Relaxed point defects in Cu2SiBeTe4 (I-4)

Each is one defect in a periodic cell, named by the atoms that it adds and removes. Nearby atoms may have rearranged, and its site needn't be the most stable one. Unless it was free, the lattice is the bulk crystal's, which may come from another functional.

Cu in place of one Si atom (Be6Cu13Si5Te24, charge -3), relaxed in r2SCAN:
48
Lattice="2.9462 -8.8386 -5.7698 2.9462 8.8386 -5.7698 8.8386 -2.9462 5.7698" pbc="T T T"
Cu 5.877 -0.01 -11.506
Cu 5.813 -2.938 -8.678
Te 7.369 -4.422 -7.262
Te 4.381 -1.393 -7.282
Te 10.244 -1.428 -7.275
Te 7.427 1.401 -7.265
Te 4.408 4.45 -7.276
Si 5.88 -5.859 -5.782
Cu 5.892 0.005 -5.778
Si 11.766 -0.027 -5.772
Cu 8.833 2.897 -5.767
Cu 8.776 -2.915 -5.734
Cu 3.01 2.938 -5.726
Te 7.34 -7.398 -4.341
Te 10.336 -4.366 -4.319
Te 4.491 -4.344 -4.293
Te 7.287 -1.504 -4.258
Te 4.5 1.514 -4.261
Te 7.293 4.359 -4.277
Te 4.487 7.398 -4.252
Te 13.192 -1.506 -4.247
Te 10.362 1.472 -4.247
Be 5.892 -8.74 -2.868
Cu 3.028 -5.908 -2.899
Cu 8.833 -5.883 -2.901
Be 11.789 -3.031 -2.855
Be 6.003 -2.945 -2.896
Cu 8.835 -0.083 -2.867
Cu 2.954 0.051 -2.895
Be 5.781 2.942 -2.889
Be 11.802 2.928 -2.874
Cu 8.817 5.881 -2.887
Te 7.329 1.53 -1.553
Te 10.334 -7.416 -1.486
Te 4.467 -1.539 -1.529
Te 10.405 -1.529 -1.461
Te 1.406 1.519 -1.471
Te 10.343 4.348 -1.477
Te 7.338 -4.41 -1.44
Cu 11.809 -5.86 -0.06
Cu 5.918 -0.008 -0.056
Si 8.875 -2.956 -0.015
Si 2.956 -2.935 -0.002
Si 8.794 2.923 0.011
Te 10.274 -4.463 1.504
Te 7.418 -1.452 1.48
Te 10.239 1.406 1.457
Be 8.829 0 2.894

Cu in place of one Si atom (Be6Cu13Si5Te24, charge -2, atomic moments summing to 0.8 μB), relaxed in r2SCAN:
48
Lattice="2.9462 -8.8386 -5.7698 2.9462 8.8386 -5.7698 8.8386 -2.9462 5.7698" pbc="T T T"
Cu 5.879 -0.007 -11.508
Cu 5.818 -2.94 -8.682
Te 7.367 -4.425 -7.266
Te 4.365 -1.407 -7.282
Te 10.244 -1.422 -7.277
Te 7.438 1.411 -7.264
Te 4.406 4.435 -7.262
Si 5.881 -5.868 -5.78
Cu 5.899 -0.001 -5.807
Si 11.776 -0.024 -5.779
Cu 8.84 2.908 -5.767
Si 5.894 5.895 -5.762
Cu 8.763 -2.887 -5.742
Cu 3.007 2.909 -5.717
Te 7.342 -7.397 -4.338
Te 4.489 -4.351 -4.291
Te 10.325 -4.362 -4.324
Te 10.37 1.479 -4.259
Te 7.298 4.36 -4.274
Te 4.481 7.402 -4.253
Te 7.274 -1.483 -4.231
Te 13.197 -1.505 -4.25
Te 4.514 1.482 -4.239
Be 5.892 -8.743 -2.885
Cu 3.025 -5.902 -2.897
Cu 8.835 -5.884 -2.901
Be 11.791 -3.025 -2.884
Be 5.97 -2.942 -2.884
Cu 8.851 -0.068 -2.876
Cu 2.942 0.044 -2.885
Be 5.813 2.939 -2.884
Be 11.803 2.924 -2.875
Cu 8.819 5.884 -2.886
Te 10.338 -7.411 -1.489
Te 7.339 -4.405 -1.454
Te 4.449 -1.536 -1.513
Te 10.404 -1.537 -1.468
Te 1.405 1.517 -1.473
Te 7.342 1.522 -1.537
Te 10.35 4.357 -1.483
Cu 5.913 -0.009 -0.05
Cu 11.804 -5.866 -0.045
Si 8.864 -2.957 -0.012
Si 8.806 2.937 -0.004
Te 10.271 -4.466 1.503
Te 7.417 -1.449 1.481
Te 10.242 1.409 1.461
Be 8.828 -0.003 2.892

Be in place of one Te atom (Be7Cu12Si6Te23, charge +2), relaxed in r2SCAN:
48
Lattice="2.9462 -8.8386 -5.7698 2.9462 8.8386 -5.7698 8.8386 -2.9462 5.7698" pbc="T T T"
Cu 5.923 -2.912 -8.691
Cu 5.883 2.931 -8.652
Te 10.308 -1.423 -7.29
Te 7.453 1.436 -7.31
Te 4.371 4.425 -7.256
Te 7.474 -4.449 -7.246
Te 4.41 -1.464 -7.249
Si 5.844 -5.846 -5.836
Si 5.925 0.012 -5.825
Cu 8.821 2.941 -5.761
Si 5.902 5.822 -5.766
Cu 8.896 -2.894 -5.735
Cu 2.928 2.97 -5.727
Te 7.403 -7.269 -4.369
Te 4.439 -4.398 -4.286
Te 7.256 -1.535 -4.289
Te 13.226 -1.505 -4.301
Te 4.458 1.465 -4.279
Te 10.373 1.521 -4.292
Te 4.528 7.398 -4.302
Te 10.415 -4.329 -4.241
Te 7.318 4.301 -4.197
Cu 9.135 -0.352 -3.225
Be 5.987 -8.842 -2.945
Cu 8.87 -5.808 -2.867
Be 5.861 -2.973 -2.901
Be 11.863 -2.944 -2.886
Cu 2.902 -0.002 -2.913
Be 5.788 2.893 -2.911
Be 11.748 2.948 -2.851
Te 10.347 -7.39 -1.505
Te 7.281 -4.375 -1.489
Te 4.42 -1.546 -1.538
Te 10.407 -1.55 -1.451
Te 1.408 1.499 -1.511
Te 10.271 4.304 -1.448
Be 6.688 1.991 -0.885
Si 8.855 -8.83 -0.022
Cu 11.765 -5.873 0.009
Si 8.816 -2.961 -0.031
Cu 5.792 -0.028 -0.004
Si 8.657 2.849 -0.029
Cu 11.775 5.849 -0.004
Te 7.401 -1.396 1.442
Te 10.211 -4.464 1.5
Te 10.239 1.452 1.512
Cu 5.922 -2.957 2.863
Be 8.831 0.022 2.873

Be in place of one Te atom (Be7Cu12Si6Te23, charge -2), loosely relaxed in r2SCAN:
48
Lattice="2.9462 -8.8386 -5.7698 2.9462 8.8386 -5.7698 8.8386 -2.9462 5.7698" pbc="T T T"
Cu 5.981 -3.01 -8.665
Te 4.39 -1.485 -7.329
Te 10.339 -1.442 -7.27
Te 7.471 1.402 -7.285
Te 4.364 4.421 -7.268
Te 7.525 -4.512 -7.242
Si 5.887 -0.039 -5.852
Si 5.977 -5.91 -5.776
Cu 2.974 -2.966 -5.756
Cu 8.856 -2.878 -5.728
Cu 8.89 2.878 -5.701
Te 4.457 1.543 -4.452
Te 7.435 -7.436 -4.328
Te 4.537 -4.407 -4.277
Te 10.411 -4.361 -4.287
Te 13.258 -1.527 -4.304
Te 4.552 7.369 -4.273
Te 7.32 -1.347 -4.201
Te 10.373 1.418 -4.186
Te 7.344 4.292 -4.204
Be 5.986 -8.856 -2.903
Cu 2.97 -5.907 -2.877
Cu 8.904 -5.893 -2.88
Be 5.966 -2.947 -2.886
Be 11.795 -2.928 -2.882
Cu 3.128 -0.012 -2.912
Be 6.021 2.787 -2.882
Cu 6.136 0.571 -2.574
Te 10.219 -1.535 -1.604
Te 10.415 -7.457 -1.499
Te 7.346 -4.436 -1.469
Te 4.593 -1.51 -1.462
Te 1.54 1.487 -1.518
Te 10.409 4.342 -1.443
Be 7.209 1.827 -1.268
Cu 6.165 0.156 -0.172
Cu 11.619 -0.011 -0.136
Si 8.718 2.859 -0.102
Si 8.86 -8.817 0.031
Si 3.009 -3.025 -0.015
Si 8.895 -2.987 -0.021
Cu 0.098 -0.022 -0.008
Te 10.314 -4.465 1.518
Te 7.477 -1.448 1.45
Te 10.283 1.451 1.475
Be 8.852 -5.908 2.884
Cu 5.979 -2.981 2.871
Be 8.925 -0.031 2.859

Be in place of one Te atom (Be7Cu12Si6Te23, charge -4), loosely relaxed in r2SCAN:
48
Lattice="2.9462 -8.8386 -5.7698 2.9462 8.8386 -5.7698 8.8386 -2.9462 5.7698" pbc="T T T"
Cu 5.931 -2.976 -8.722
Cu 5.826 2.937 -8.547
Te 7.415 -4.567 -7.29
Te 4.359 -1.474 -7.304
Te 10.327 -1.327 -7.217
Te 7.405 1.43 -7.178
Te 4.424 4.59 -7.203
Si 5.858 -5.873 -5.759
Cu 8.877 -2.959 -5.845
Si 5.847 -0.053 -5.788
Cu 3.06 -8.678 -5.587
Cu 8.751 2.876 -5.528
Te 7.319 -7.415 -4.392
Te 4.373 1.464 -4.393
Te 4.387 -4.421 -4.252
Te 10.372 -4.405 -4.337
Te 7.271 -1.619 -4.329
Te 13.145 -1.441 -4.239
Te 4.555 7.45 -4.239
Te 9.953 1.486 -3.672
Te 7.372 3.952 -3.612
Cu 2.826 -0.06 -3.013
Be 5.941 -8.809 -2.853
Cu 8.789 -5.894 -2.945
Be 5.825 -2.971 -2.864
Be 11.742 -2.962 -2.939
Cu 8.904 5.908 -2.765
Be 11.632 2.964 -2.681
Be 5.776 2.453 -2.604
Cu 8.354 -0.138 -2.516
Be 7.855 2.015 -1.998
Te 10.427 -7.451 -1.681
Te 4.506 -1.378 -1.614
Te 10.229 -1.608 -1.494
Te 1.432 1.536 -1.525
Te 7.204 -4.5 -1.411
Cu 6.265 0.595 -1.355
Te 10.5 4.561 -1.284
Si 8.809 2.917 -0.243
Cu 11.745 -5.963 -0.07
Cu 11.757 0.01 -0.128
Si 8.765 -3.049 0.031
Si 8.773 -8.525 0.124
Si 3.222 -2.972 0.156
Te 7.378 -1.452 1.401
Te 10.277 1.463 1.37
Te 10.144 -4.624 1.478
Be 8.893 -0.007 2.741

Be in place of one Te atom (Be7Cu12Si6Te23, charge +1, atomic moments summing to 0.6 μB), relaxed in r2SCAN:
48
Lattice="2.9462 -8.8386 -5.7698 2.9462 8.8386 -5.7698 8.8386 -2.9462 5.7698" pbc="T T T"
Cu 5.874 2.951 -8.658
Cu 5.958 -2.935 -8.637
Te 4.399 -1.444 -7.266
Te 10.292 -1.422 -7.288
Te 7.417 1.428 -7.301
Te 7.475 -4.507 -7.25
Te 4.362 4.439 -7.249
Si 5.852 -5.858 -5.814
Cu 8.859 -2.917 -5.77
Si 5.895 0.008 -5.807
Cu 8.804 2.946 -5.774
Cu 2.926 2.975 -5.714
Si 5.887 5.824 -5.739
Te 7.363 -7.329 -4.364
Te 4.441 -4.384 -4.29
Te 10.391 -4.326 -4.257
Te 7.259 -1.534 -4.294
Te 13.207 -1.497 -4.291
Te 4.447 1.468 -4.286
Te 10.352 1.537 -4.28
Te 4.509 7.4 -4.286
Te 7.3 4.287 -4.19
Cu 9.05 -0.269 -3.149
Be 5.952 -8.834 -2.922
Cu 8.846 -5.839 -2.908
Be 5.859 -2.968 -2.889
Be 11.821 -2.932 -2.88
Cu 2.9 -0.015 -2.907
Be 5.838 2.772 -2.832
Be 11.755 2.957 -2.844
Te 10.325 -7.389 -1.504
Te 7.289 -4.384 -1.504
Te 4.409 -1.559 -1.519
Te 10.376 -1.521 -1.45
Te 1.411 1.507 -1.51
Te 10.304 4.349 -1.465
Be 7.011 1.826 -1.018
Cu 5.848 0.044 -0.103
Si 8.832 -8.829 -0.011
Cu 11.761 -5.871 -0.005
Si 8.805 -2.954 -0.034
Si 8.731 2.888 -0.01
Cu 11.777 5.873 0.006
Te 7.406 -1.364 1.409
Te 10.204 -4.458 1.487
Te 10.267 1.476 1.537
Cu 5.915 -2.935 2.832
Be 8.837 0.034 2.879

Be in place of one Te atom (Be7Cu12Si6Te23, charge -1, atomic moments summing to 0.5 μB), loosely relaxed in r2SCAN:
48
Lattice="2.9462 -8.8386 -5.7698 2.9462 8.8386 -5.7698 8.8386 -2.9462 5.7698" pbc="T T T"
Cu 5.978 -2.989 -8.664
Te 4.406 -1.471 -7.317
Te 10.343 -1.437 -7.267
Te 7.469 1.399 -7.286
Te 4.396 4.432 -7.285
Te 7.519 -4.491 -7.228
Si 5.964 -5.915 -5.787
Cu 2.984 -2.961 -5.765
Si 5.903 -0.043 -5.842
Si 5.922 5.805 -5.752
Cu 8.886 -2.876 -5.703
Cu 8.902 2.878 -5.721
Te 4.45 1.527 -4.434
Te 7.433 -7.43 -4.337
Te 4.537 -4.414 -4.292
Te 10.431 -4.349 -4.258
Te 13.272 -1.53 -4.311
Te 4.55 7.375 -4.281
Te 7.317 -1.352 -4.173
Te 10.391 1.423 -4.206
Te 7.356 4.307 -4.224
Be 5.99 -8.852 -2.9
Cu 2.985 -5.914 -2.891
Cu 8.92 -5.901 -2.89
Be 5.973 -2.994 -2.899
Be 11.814 -2.908 -2.867
Cu 3.115 -0.034 -2.901
Be 5.964 2.807 -2.864
Cu 6.118 0.59 -2.561
Te 10.242 -1.505 -1.598
Te 10.418 -7.454 -1.498
Te 7.368 -4.442 -1.48
Te 4.537 -1.605 -1.472
Te 1.536 1.482 -1.532
Te 10.386 4.337 -1.476
Be 7.183 1.8 -1.18
Cu 6.069 0.084 -0.167
Cu 11.654 0.018 -0.125
Si 8.74 2.887 -0.073
Si 8.875 -8.821 0.022
Si 8.906 -2.976 -0.039
Cu 0.084 -0.03 -0.031
Te 7.483 -1.431 1.427
Te 10.311 -4.464 1.5
Te 10.285 1.464 1.477
Be 8.856 -5.901 2.863
Cu 5.978 -2.958 2.854
Be 8.921 -0.021 2.855

Be in place of one Te atom (Be7Cu12Si6Te23, charge -3, atomic moments summing to 0.6 μB), loosely relaxed in r2SCAN:
48
Lattice="2.9462 -8.8386 -5.7698 2.9462 8.8386 -5.7698 8.8386 -2.9462 5.7698" pbc="T T T"
Cu 5.914 -2.98 -8.664
Cu 5.83 2.957 -8.545
Te 7.427 -4.579 -7.274
Te 4.336 -1.466 -7.286
Te 10.32 -1.388 -7.24
Te 7.396 1.416 -7.201
Te 4.404 4.58 -7.193
Cu 8.87 -2.978 -5.839
Si 5.842 -0.048 -5.79
Si 5.864 -5.885 -5.743
Cu 3.071 -8.693 -5.597
Si 11.705 0.143 -5.637
Cu 8.771 2.893 -5.621
Te 7.325 -7.423 -4.374
Te 4.37 1.473 -4.397
Te 4.395 -4.412 -4.253
Te 10.363 -4.414 -4.319
Te 7.268 -1.611 -4.339
Te 13.173 -1.471 -4.222
Te 4.523 7.433 -4.22
Te 10.021 1.523 -3.811
Te 7.417 3.958 -3.699
Cu 2.87 -0.056 -2.974
Be 5.935 -8.816 -2.856
Cu 8.783 -5.898 -2.911
Be 5.824 -2.961 -2.867
Be 11.733 -2.961 -2.92
Cu 8.936 5.872 -2.799
Be 5.793 2.49 -2.68
Be 11.66 2.984 -2.708
Cu 8.398 -0.089 -2.612
Be 7.878 2.033 -1.994
Te 10.348 -7.455 -1.566
Te 4.514 -1.405 -1.571
Te 10.219 -1.569 -1.487
Cu 6.266 0.604 -1.475
Te 1.438 1.532 -1.514
Te 7.221 -4.458 -1.433
Te 10.506 4.544 -1.28
Si 8.815 2.927 -0.203
Cu 11.723 0.029 -0.098
Cu 11.734 -5.943 -0.034
Si 8.762 -3.019 0.04
Si 3.164 -2.976 0.17
Te 7.367 -1.434 1.413
Te 10.244 1.461 1.437
Te 10.159 -4.575 1.494
Be 8.843 -0.015 2.805

Be in place of one Si atom (Be7Cu12Si5Te24, charge -2), relaxed in r2SCAN:
48
Lattice="2.9462 -8.8386 -5.7698 2.9462 8.8386 -5.7698 8.8386 -2.9462 5.7698" pbc="T T T"
Cu 5.886 -0.008 -11.52
Cu 5.856 -2.928 -8.632
Be 8.81 0.065 -8.608
Cu 5.94 2.924 -8.623
Te 7.401 -4.467 -7.267
Te 10.263 -1.425 -7.268
Te 4.386 4.46 -7.263
Te 4.435 -1.365 -7.206
Te 7.361 1.354 -7.2
Si 5.881 -5.874 -5.779
Cu 2.969 -2.914 -5.801
Be 5.895 -0.007 -5.766
Si 11.784 -0.016 -5.77
Cu 8.82 2.91 -5.786
Cu 8.811 -2.932 -5.742
Cu 2.968 2.921 -5.739
Te 7.308 -7.399 -4.297
Te 4.472 -4.377 -4.277
Te 10.368 -4.374 -4.284
Te 7.251 -1.472 -4.338
Te 13.206 -1.506 -4.253
Te 4.539 1.461 -4.343
Te 10.369 1.492 -4.271
Te 7.3 4.372 -4.281
Te 4.483 7.396 -4.26
Cu 8.829 -5.882 -2.895
Be 5.959 -2.919 -2.926
Cu 8.828 -0.066 -2.923
Cu 2.973 0.041 -2.916
Be 5.821 2.908 -2.921
Be 11.795 2.938 -2.877
Cu 8.824 5.89 -2.891
Be 11.824 -3.007 -2.829
Te 10.346 -7.409 -1.49
Te 7.315 -4.382 -1.481
Te 4.466 -1.526 -1.516
Te 10.364 -1.532 -1.489
Te 1.425 1.513 -1.491
Te 7.333 1.512 -1.543
Te 10.342 4.357 -1.485
Si 8.847 -2.956 -0.017
Si 2.953 -2.936 -0.006
Cu 5.897 0.01 -0.023
Si 8.807 2.928 0.001
Te 10.262 -4.45 1.499
Te 7.418 -1.442 1.481
Te 10.255 1.437 1.482
Be 8.84 0.004 2.891

Be in place of one Si atom (Be7Cu12Si5Te24, charge -1, atomic moments summing to 0.8 μB), relaxed in r2SCAN:
48
Lattice="2.9462 -8.8386 -5.7698 2.9462 8.8386 -5.7698 8.8386 -2.9462 5.7698" pbc="T T T"
Cu 5.885 -0.007 -11.518
Cu 5.856 -2.928 -8.629
Te 7.403 -4.457 -7.257
Te 10.256 -1.425 -7.267
Te 4.386 4.446 -7.257
Te 4.421 -1.368 -7.212
Te 7.37 1.36 -7.196
Si 5.882 -5.88 -5.784
Cu 2.969 -2.909 -5.797
Be 5.894 -0.003 -5.807
Si 11.787 -0.013 -5.779
Cu 8.822 2.913 -5.776
Cu 8.818 -2.923 -5.737
Cu 2.964 2.918 -5.737
Te 7.31 -7.396 -4.294
Te 4.47 -4.376 -4.279
Te 10.36 -4.382 -4.283
Te 7.251 -1.459 -4.326
Te 13.211 -1.5 -4.253
Te 4.533 1.447 -4.332
Te 10.366 1.487 -4.267
Te 7.303 4.375 -4.274
Te 4.475 7.397 -4.257
Be 5.864 -8.774 -2.859
Cu 3.001 -5.908 -2.855
Cu 8.831 -5.884 -2.89
Be 11.822 -3.004 -2.865
Be 5.953 -2.918 -2.933
Cu 8.834 -0.064 -2.913
Cu 2.972 0.041 -2.906
Be 5.829 2.912 -2.932
Cu 8.826 5.891 -2.886
Te 10.351 -7.406 -1.488
Te 7.311 -4.39 -1.482
Te 4.465 -1.523 -1.507
Te 10.374 -1.54 -1.482
Te 1.421 1.506 -1.489
Te 7.331 1.505 -1.535
Te 10.348 4.361 -1.486
Si 8.841 -2.96 -0.018
Si 2.949 -2.938 -0.005
Cu 5.895 0.01 -0.014
Si 8.815 2.931 -0.012
Te 10.266 -4.451 1.503
Te 7.414 -1.443 1.485
Te 10.256 1.439 1.492
Be 8.849 -5.902 2.88
Be 8.839 -0.001 2.885

Si in place of one Te atom (Be6Cu12Si7Te23, charge -1, atomic moments summing to 0.6 μB), relaxed in r2SCAN:
48
Lattice="2.9462 -8.8386 -5.7698 2.9462 8.8386 -5.7698 8.8386 -2.9462 5.7698" pbc="T T T"
Cu 5.892 -2.945 -8.682
Te 7.425 -4.467 -7.29
Te 4.376 -1.432 -7.272
Te 10.279 -1.417 -7.261
Te 7.419 1.413 -7.279
Te 4.381 4.467 -7.257
Cu 2.945 -8.831 -5.768
Si 5.935 -5.893 -5.797
Cu 2.952 -2.957 -5.759
Cu 8.828 -2.939 -5.764
Si 5.88 0.003 -5.775
Si 11.747 0.023 -5.735
Cu 8.835 2.925 -5.746
Te 7.41 -7.422 -4.368
Te 4.501 -4.402 -4.281
Te 10.374 -4.389 -4.31
Te 7.307 -1.494 -4.267
Te 13.194 -1.499 -4.275
Te 4.499 1.535 -4.288
Te 7.311 4.388 -4.274
Te 4.498 7.418 -4.28
Te 10.284 1.485 -4.174
Be 5.955 -8.82 -2.916
Cu 2.944 -5.889 -2.884
Cu 8.843 -5.877 -2.907
Be 5.901 -2.951 -2.87
Be 11.769 -2.958 -2.9
Cu 2.962 0.006 -2.912
Cu 8.851 5.882 -2.878
Be 6.008 2.889 -2.83
Be 11.753 2.957 -2.842
Cu 8.64 0.06 -2.679
Te 10.335 -7.413 -1.481
Te 7.326 -4.399 -1.478
Te 4.492 -1.494 -1.493
Te 10.322 -1.524 -1.485
Te 1.448 1.517 -1.497
Si 7.277 1.591 -1.549
Te 10.329 4.358 -1.453
Cu 6.163 0.093 -0.191
Si 8.682 2.821 -0.149
Si 8.842 -2.962 0.012
Si 2.971 -2.933 -0.013
Cu 11.766 0.003 0.016
Te 10.251 -4.48 1.506
Te 7.43 -1.441 1.494
Te 10.22 1.465 1.471
Be 8.862 0.008 2.881

Si in place of one Cu atom (Be6Cu11Si7Te24, charge +3), loosely relaxed in r2SCAN:
48
Lattice="2.9462 -8.8386 -5.7698 2.9462 8.8386 -5.7698 8.8386 -2.9462 5.7698" pbc="T T T"
Cu 5.894 -2.973 -8.648
Te 4.377 -1.469 -7.262
Te 10.268 -1.424 -7.266
Te 7.396 -4.463 -7.238
Te 7.41 1.425 -7.239
Te 4.363 4.451 -7.227
Si 5.918 -5.987 -5.833
Cu 8.836 -2.936 -5.772
Si 5.778 -0.032 -5.705
Te 7.353 -7.381 -4.286
Te 4.473 -4.35 -4.324
Te 10.402 -4.346 -4.307
Te 7.288 -1.518 -4.29
Te 13.198 -1.542 -4.326
Te 10.321 1.491 -4.292
Te 4.481 7.363 -4.266
Te 4.446 1.517 -4.227
Te 7.335 4.356 -4.233
Be 5.952 -8.847 -2.974
Si 2.939 -5.893 -2.913
Cu 8.861 -5.838 -2.916
Cu 2.925 -0.023 -2.884
Cu 8.809 -0.021 -2.885
Be 11.755 -2.988 -2.783
Be 5.906 -2.913 -2.787
Be 5.894 2.934 -2.834
Te 10.364 -7.394 -1.56
Te 7.341 -4.373 -1.502
Te 4.461 -1.49 -1.479
Te 10.333 -1.521 -1.491
Te 1.413 1.5 -1.526
Te 7.336 1.513 -1.491
Te 10.375 4.369 -1.481
Si 8.808 -8.74 -0.083
Cu 5.893 -5.854 -0.005
Cu 11.719 -5.898 -0.019
Si 8.821 -2.938 0.007
Cu 0.059 -0.02 0
Cu 5.918 0.007 0.006
Cu 11.776 -0.047 0.014
Si 8.847 2.939 -0.013
Si 3.054 -2.927 0.058
Te 10.249 -4.456 1.483
Te 7.412 -1.437 1.493
Te 10.283 1.443 1.471
Be 8.796 -5.869 2.813
Be 8.856 -0.004 2.846
Cu 5.908 -2.945 2.883

Si in place of one Be atom (Be5Cu12Si7Te24, charge +2), loosely relaxed in r2SCAN:
48
Lattice="2.9462 -8.8386 -5.7698 2.9462 8.8386 -5.7698 8.8386 -2.9462 5.7698" pbc="T T T"
Cu 5.892 -2.931 -8.688
Be 8.855 -0.009 -8.644
Te 4.369 -1.451 -7.267
Te 10.278 -1.429 -7.267
Te 7.399 1.422 -7.294
Te 4.376 4.452 -7.287
Te 7.362 -4.399 -7.183
Cu 14.726 -2.939 -5.766
Si 5.937 -0.05 -5.832
Si 11.787 -0.007 -5.771
Si 5.84 -5.947 -5.724
Cu 8.899 -2.937 -5.739
Te 7.395 4.422 -4.371
Te 7.319 -7.41 -4.267
Te 4.47 -4.381 -4.271
Te 7.313 -1.53 -4.283
Te 13.206 -1.511 -4.281
Te 4.409 1.453 -4.347
Te 10.374 1.511 -4.286
Te 4.476 7.412 -4.281
Te 10.366 -4.387 -4.238
Cu 2.939 -5.893 -2.903
Cu 8.829 -5.903 -2.872
Be 5.895 -2.96 -2.874
Be 11.799 -2.93 -2.874
Cu 2.925 -0.018 -2.864
Cu 8.854 -0.022 -2.939
Be 11.785 2.944 -2.885
Si 5.901 2.953 -2.883
Te 10.342 -7.411 -1.482
Te 7.33 -4.375 -1.496
Te 4.465 -1.523 -1.501
Te 10.346 -1.514 -1.491
Te 1.423 1.514 -1.506
Te 10.361 4.382 -1.503
Te 7.384 1.45 -1.435
Si 2.89 -2.909 -0.053
Cu 5.917 -5.945 -0.046
Cu 11.778 -5.903 0.01
Si 8.835 -2.947 0.002
Cu 5.868 -0.023 0.023
Cu 11.767 0.031 -0.016
Si 8.881 3.012 0.042
Te 10.258 -4.458 1.489
Te 7.423 -1.436 1.498
Te 10.252 1.436 1.499
Cu 5.896 -2.937 2.893
Be 8.822 0.014 2.911

Be in place of one Cu atom (Be13Cu23Si12Te48, charge +1), relaxed in r2SCAN:
96
Lattice="-8.8386 -8.8386 -5.7698 8.8386 -8.8386 -5.7698 5.8924 -5.8924 11.5397" pbc="T T T"
Be -0.001 -14.738 -8.659
Te 1.464 -16.216 -7.292
Te -1.463 -13.255 -7.296
Te 4.386 -13.211 -7.257
Cu -2.926 -14.745 -5.779
Cu 2.938 -14.726 -5.777
Si 0.044 -11.798 -5.763
Si 5.896 -11.789 -5.761
Cu -2.93 -8.854 -5.779
Cu -8.826 -8.842 -5.767
Te -1.438 -16.163 -4.254
Te 4.458 -16.171 -4.293
Te 1.44 -13.306 -4.26
Te 7.314 -13.308 -4.275
Te -7.315 -10.289 -4.283
Te -1.426 -10.309 -4.294
Te 4.487 -10.255 -4.277
Te -4.458 -7.417 -4.283
Te 1.42 -7.408 -4.283
Te 7.357 -7.366 -4.252
Cu 2.937 -17.667 -2.889
Be -0.006 -14.726 -2.866
Be 5.881 -14.741 -2.883
Cu -2.97 -11.778 -2.883
Cu 2.96 -11.78 -2.885
Cu 8.841 -11.796 -2.89
Be 0.001 -8.853 -2.896
Be -5.9 -8.833 -2.919
Be 5.901 -8.835 -2.852
Cu -2.948 -5.893 -2.889
Cu 2.932 -5.894 -2.882
Te 4.463 -19.186 -1.508
Te 1.431 -16.154 -1.485
Te 7.318 -16.164 -1.476
Te -1.454 -13.299 -1.492
Te 4.455 -13.312 -1.485
Te 1.433 -10.271 -1.494
Te 7.323 -10.279 -1.49
Te -4.485 -10.243 -1.496
Te -1.441 -7.428 -1.504
Te 4.451 -7.413 -1.488
Te 1.43 -4.371 -1.492
Si 2.95 -20.579 -0.008
Cu 5.875 -17.677 0.016
Si 2.935 -14.725 0
Si 8.834 -14.733 -0.002
Cu -0.009 -11.784 0
Cu 5.877 -11.783 0.016
Cu 11.777 -11.782 -0.004
Si -2.95 -8.844 -0.009
Si 2.935 -8.847 -0.001
Si 8.789 -8.835 0.006
Cu -0.004 -5.899 -0.005
Si 2.953 -2.962 -0.01
Te 7.371 -19.163 1.522
Te 1.507 -19.113 1.495
Te 10.233 -16.262 1.501
Te 4.364 -16.233 1.498
Te -4.385 -13.227 1.489
Te 1.517 -13.217 1.495
Te 7.423 -13.217 1.5
Te -1.53 -10.351 1.491
Te 4.353 -10.346 1.505
Te 10.263 -10.324 1.47
Te 1.518 -7.335 1.493
Te 4.38 -4.467 1.478
Be 2.951 -17.694 2.854
Be 8.822 -17.686 2.917
Cu 0.022 -14.752 2.873
Cu 5.882 -14.718 2.887
Cu 11.774 -14.741 2.883
Be -2.952 -11.794 2.87
Be 2.927 -11.782 2.901
Be 8.847 -11.769 2.889
Cu -0.016 -8.833 2.886
Cu 5.871 -8.835 2.898
Be 2.95 -5.9 2.878
Te 1.533 -16.281 4.275
Te 7.399 -16.243 4.277
Te -1.513 -13.235 4.254
Te 4.375 -13.2 4.286
Te 10.297 -13.201 4.292
Te 1.473 -10.358 4.302
Te 7.403 -10.353 4.281
Te 4.368 -7.319 4.289
Te 1.513 -4.476 4.276
Cu 8.845 -14.729 5.768
Si -0.01 -11.84 5.757
Si 5.893 -11.781 5.769
Cu 2.93 -8.837 5.779
Cu 8.825 -8.827 5.776
Si 5.885 -5.895 5.768
Te 4.466 -10.273 7.262
Te 7.304 -7.403 7.268
Be 5.885 -8.835 8.662
Te 4.449 -7.409 10.063
